Relaxed structures: Im-3m Ta(110) on C2/c SrGeO3(11-1)

11 cells of Ta(110) on 1 of SrGeO3(11-1), with [3-3-1] along [1-10]; the film is strained by +0.9% and −4.1% in the plane and +2.3% along its normal. The learned potential PET-MAD placed the film on the substrate, for up to three pairs of terminations. DFT then relaxed up to 6 Å on each side of the interface, with the rest of the substrate held and the rest of the film rigid, and the same atoms of each slab alone.

The interface (24 Ge, 72 O, 24 Sr and 55 Ta atoms), relaxed in r2SCAN+rVV10:
175
Lattice="7.2182 0 0 -0.072 11.3106 0 0 0 48" pbc="T T F"
O 2.869 4.908 6.59
Ge 3.371 6.245 7.492
O 3.126 7.944 7.563
O 5.179 6.267 7.737
Sr 1.769 3.466 8.181
Sr 5.414 8.775 8.229
O 0.487 9.882 8.369
O 6.899 4.215 8.794
Ge 6.142 5.708 9.111
O 2.589 5.783 9.122
O 0.798 1.536 9.321
Ge 0.291 11.194 9.427
O 5.697 11.287 9.634
O 6.792 7.201 9.692
Sr 1.835 8.195 9.829
Sr 5.54 2.571 10.137
O 4.099 9.139 10.377
O 3.044 3.413 10.459
O 5.105 5.192 10.495
Ge 3.316 5.123 10.602
Ge 4.729 10.613 11.002
O 1.054 10.696 10.993
O 4.076 0.721 11.619
O 2.967 6.285 11.798
Sr 1.921 1.748 11.949
Sr 5.458 7.373 12.034
O 6.623 2.699 12.228
O 5.784 10.082 12.352
O 0.724 8.382 12.536
Ge 0.365 10.048 12.527
Ge 6.922 3.972 13.342
O 6.561 5.648 13.355
O 1.499 3.942 13.519
O 0.674 11.299 13.672
Sr 5.439 0.942 13.931
Sr 1.828 6.62 13.876
O 4.325 7.639 14.181
O 3.257 1.981 14.322
Ge 2.546 3.43 14.897
O 6.175 3.382 14.874
Ge 3.96 8.881 15.303
O 4.279 10.564 15.327
O 3.187 4.915 15.488
O 2.165 8.802 15.46
Sr 1.866 0.177 15.853
Sr 5.439 5.832 15.853
O 1.496 2.862 16.247
O 0.473 6.75 16.219
O 6.6 1.1 16.38
Ge 6.918 2.783 16.404
Ge 1.115 8.234 16.81
O 4.704 8.282 16.833
O 0.403 9.684 17.385
O 6.553 4.026 17.526
Sr 1.833 5.045 17.831
Sr 5.44 10.722 17.776
O 2.987 0.365 18.035
O 2.162 7.722 18.188
O 4.318 6.017 18.352
Ge 3.957 7.692 18.365
Ge 3.302 1.639 19.148
O 2.941 3.315 19.161
O 5.098 1.609 19.325
O 4.272 8.966 19.478
Sr 5.426 4.287 19.682
Sr 1.747 9.92 19.737
O 0.706 5.306 19.987
O 6.784 10.958 20.128
O 2.556 1.05 20.68
Ge 6.144 1.098 20.703
Ge 0.341 6.548 21.109
O 0.66 8.232 21.133
O 6.786 2.582 21.294
O 5.764 6.47 21.265
Sr 1.82 3.499 21.659
Sr 5.393 9.155 21.659
O 4.072 4.417 22.025
O 5.095 0.529 22.053
Ge 3.299 0.45 22.21
O 2.908 10.078 22.186
O 1.084 5.949 22.639
Ge 4.713 5.901 22.616
O 4.002 7.351 23.191
O 2.934 1.693 23.332
Sr 5.431 2.712 23.637
Sr 1.821 8.389 23.582
O 6.513 9.343 23.841
O 5.76 5.389 23.994
O 0.699 3.684 24.158
Ge 0.337 5.359 24.171
O 6.549 0.968 24.961
Ge 6.831 10.601 24.979
O 1.404 10.554 25.151
O 0.69 6.64 25.251
Sr 1.824 1.981 25.531
Sr 5.291 7.517 25.479
O 4.277 2.946 25.749
O 3.158 8.586 25.966
Ge 2.43 10.023 26.528
O 6.101 10.153 26.582
O 4.129 5.815 26.918
Ge 3.972 4.09 27.006
O 3.149 0.184 27.142
Sr 5.412 1.208 27.338
O 2.255 3.859 27.326
Sr 1.724 6.705 27.424
O 6.488 7.653 27.659
O 1.333 9.469 27.863
O 0.488 2.017 27.98
Ge 6.764 9.285 28.012
O 4.913 3.427 28.347
O 0.192 5.071 28.328
Ge 0.978 3.584 28.592
Sr 5.441 6.061 29.055
Sr 1.599 0.266 29.234
O 6.304 10.184 29.417
Ge 5.27 3.137 30.195
O 1.652 3.6 30.292
O 3.482 0.803 30.639
O 3.584 6.005 30.733
Ta 6.065 9.667 31.476
Ta 2.784 2.448 31.835
Ta 0.1 3.393 31.869
Ta 1.944 5.517 31.882
Ta 5.382 1.333 31.995
Ta 4.02 7.618 31.963
Ta 1.37 8.65 32.041
Ta 3.403 10.627 31.999
Ta 4.653 4.665 32.062
Ta 6.685 6.683 32.119
Ta 0.756 0.358 32.32
Ta 3.079 0.912 34.304
Ta 5.023 2.954 34.312
Ta 2.399 3.985 34.26
Ta 6.997 5.03 34.283
Ta 1.724 7.073 34.311
Ta 6.334 8.15 34.319
Ta 5.641 11.174 34.279
Ta 0.426 1.989 34.368
Ta 4.351 6.077 34.362
Ta 3.699 9.115 34.36
Ta 1.094 10.137 34.406
Ta 0.8 0.401 36.709
Ta 5.387 1.429 36.709
Ta 2.755 2.458 36.709
Ta 0.124 3.486 36.709
Ta 4.711 4.514 36.709
Ta 2.079 5.542 36.709
Ta 6.666 6.571 36.709
Ta 4.035 7.599 36.709
Ta 1.404 8.627 36.709
Ta 5.99 9.655 36.709
Ta 3.359 10.684 36.709
Ta 3.095 0.915 39.11
Ta 0.463 1.943 39.11
Ta 5.05 2.971 39.11
Ta 2.419 3.999 39.11
Ta 7.006 5.028 39.11
Ta 4.374 6.056 39.11
Ta 1.743 7.084 39.11
Ta 6.33 8.112 39.11
Ta 3.699 9.14 39.11
Ta 1.067 10.169 39.11
Ta 5.654 11.197 39.11
Ta 0.807 0.4 41.377
Ta 5.394 1.428 41.377
Ta 2.763 2.456 41.377
Ta 0.131 3.484 41.377
Ta 4.718 4.513 41.377
Ta 2.087 5.541 41.377
Ta 6.674 6.569 41.377
Ta 4.042 7.597 41.377
Ta 1.411 8.626 41.377
Ta 5.998 9.654 41.377
Ta 3.366 10.682 41.377

The slab of C2/c SrGeO3(11-1) alone (24 Ge, 72 O and 24 Sr atoms), relaxed in r2SCAN+rVV10:
120
Lattice="7.2182 0 0 -0.072 11.3106 0 0 0 38.4" pbc="T T F"
O 2.869 4.908 7.03
Ge 3.371 6.245 7.932
O 3.126 7.944 8.003
O 5.179 6.267 8.177
Sr 1.769 3.466 8.621
Sr 5.414 8.775 8.669
O 0.487 9.882 8.809
O 6.899 4.215 9.234
Ge 6.142 5.708 9.551
O 2.589 5.783 9.562
O 0.798 1.536 9.761
Ge 0.291 11.194 9.868
O 6.792 7.201 10.132
O 5.697 11.287 10.075
Sr 1.835 8.195 10.269
Sr 5.54 2.571 10.577
O 4.099 9.139 10.817
O 3.044 3.413 10.899
O 5.105 5.192 10.935
Ge 3.316 5.123 11.042
Ge 4.729 10.613 11.442
O 1.054 10.696 11.433
O 4.076 0.721 12.059
O 2.967 6.285 12.238
Sr 1.921 1.748 12.389
Sr 5.458 7.373 12.475
O 6.623 2.699 12.669
O 5.784 10.082 12.792
O 0.724 8.382 12.976
Ge 0.365 10.048 12.967
Ge 6.922 3.972 13.783
O 6.561 5.648 13.795
O 1.499 3.942 13.959
O 0.674 11.299 14.112
Sr 1.828 6.62 14.316
Sr 5.439 0.942 14.371
O 4.325 7.639 14.621
O 3.257 1.981 14.762
Ge 2.546 3.43 15.337
O 6.175 3.382 15.314
Ge 3.96 8.881 15.743
O 4.279 10.564 15.767
O 3.187 4.915 15.928
O 2.165 8.802 15.9
Sr 1.866 0.177 16.294
Sr 5.439 5.832 16.294
O 1.496 2.862 16.688
O 0.473 6.75 16.659
O 6.6 1.1 16.82
Ge 6.918 2.783 16.844
Ge 1.115 8.234 17.25
O 4.704 8.282 17.273
O 0.403 9.684 17.825
O 6.553 4.026 17.966
Sr 5.44 10.722 18.216
Sr 1.833 5.045 18.271
O 2.987 0.365 18.475
O 2.162 7.722 18.628
O 4.318 6.017 18.792
Ge 3.957 7.692 18.805
Ge 3.302 1.639 19.588
O 2.941 3.315 19.601
O 5.098 1.609 19.765
O 4.272 8.966 19.918
Sr 5.426 4.287 20.122
Sr 1.747 9.92 20.177
O 0.706 5.306 20.427
O 6.784 10.958 20.568
O 2.556 1.05 21.12
Ge 6.144 1.098 21.143
Ge 0.341 6.548 21.549
O 0.66 8.232 21.573
O 6.786 2.582 21.734
O 5.764 6.47 21.706
Sr 1.82 3.499 22.1
Sr 5.393 9.155 22.1
O 5.095 0.529 22.493
O 4.072 4.417 22.465
O 2.908 10.078 22.626
Ge 3.299 0.45 22.65
O 1.084 5.949 23.079
Ge 4.713 5.901 23.056
O 4.002 7.351 23.631
O 2.934 1.693 23.772
Sr 1.821 8.389 24.022
Sr 5.431 2.712 24.077
O 6.513 9.343 24.281
O 5.76 5.389 24.434
O 0.699 3.684 24.598
Ge 0.337 5.359 24.611
O 6.529 0.955 25.433
Ge 6.82 10.597 25.424
O 1.401 10.566 25.599
O 0.635 6.642 25.721
Sr 1.808 1.963 25.919
Sr 5.338 7.587 26.002
O 4.291 3.053 26.147
O 3.178 8.61 26.327
Ge 2.464 10.038 26.944
O 6.136 9.938 26.955
Ge 3.948 4.219 27.342
O 2.16 4.151 27.446
O 4.223 5.929 27.498
O 3.164 0.208 27.558
Sr 1.709 6.78 27.814
Sr 5.437 1.149 28.082
O 0.489 2.134 28.256
O 1.495 9.374 28.314
Ge 6.902 9.462 28.527
O 6.479 7.805 28.643
Ge 1.133 3.632 28.839
O 4.682 3.554 28.815
O 0.372 5.125 29.159
O 6.706 10.804 29.552
Sr 1.853 0.562 29.718
Sr 5.495 5.847 29.782
O 2.116 3.093 30.204
O 4.14 1.352 30.335
Ge 3.924 3.054 30.447
O 4.487 4.337 31.39

The strained slab of Im-3m Ta(110) alone (55 Ta atoms), relaxed in r2SCAN+rVV10:
55
Lattice="7.2182 0 0 -0.072 11.3106 0 0 0 22.4" pbc="T T F"
Ta 0.743 0.359 6.541
Ta 5.33 1.388 6.54
Ta 2.698 2.416 6.54
Ta 0.067 3.445 6.54
Ta 4.653 4.472 6.54
Ta 2.022 5.501 6.54
Ta 6.608 6.529 6.54
Ta 3.978 7.558 6.54
Ta 1.347 8.585 6.54
Ta 5.933 9.614 6.54
Ta 3.303 10.642 6.54
Ta 3.037 0.874 8.83
Ta 0.406 1.902 8.83
Ta 4.992 2.93 8.831
Ta 2.361 3.959 8.83
Ta 6.948 4.987 8.83
Ta 4.317 6.015 8.83
Ta 1.685 7.043 8.83
Ta 6.272 8.072 8.83
Ta 3.641 9.1 8.83
Ta 1.01 10.128 8.83
Ta 5.597 11.156 8.83
Ta 0.742 0.36 11.201
Ta 5.329 1.388 11.201
Ta 2.698 2.416 11.201
Ta 0.067 3.445 11.201
Ta 4.653 4.473 11.201
Ta 2.022 5.501 11.201
Ta 6.609 6.529 11.201
Ta 3.978 7.557 11.201
Ta 1.346 8.586 11.201
Ta 5.933 9.614 11.201
Ta 3.302 10.642 11.201
Ta 3.037 0.873 13.602
Ta 0.406 1.901 13.602
Ta 4.993 2.93 13.602
Ta 2.361 3.958 13.602
Ta 6.948 4.986 13.602
Ta 4.317 6.014 13.602
Ta 1.686 7.043 13.602
Ta 6.273 8.071 13.602
Ta 3.641 9.099 13.602
Ta 1.01 10.127 13.602
Ta 5.597 11.155 13.602
Ta 0.75 0.358 15.869
Ta 5.337 1.386 15.869
Ta 2.705 2.415 15.869
Ta 0.074 3.443 15.869
Ta 4.661 4.471 15.869
Ta 2.029 5.499 15.869
Ta 6.616 6.528 15.869
Ta 3.985 7.556 15.869
Ta 1.353 8.584 15.869
Ta 5.94 9.612 15.869
Ta 3.309 10.64 15.869
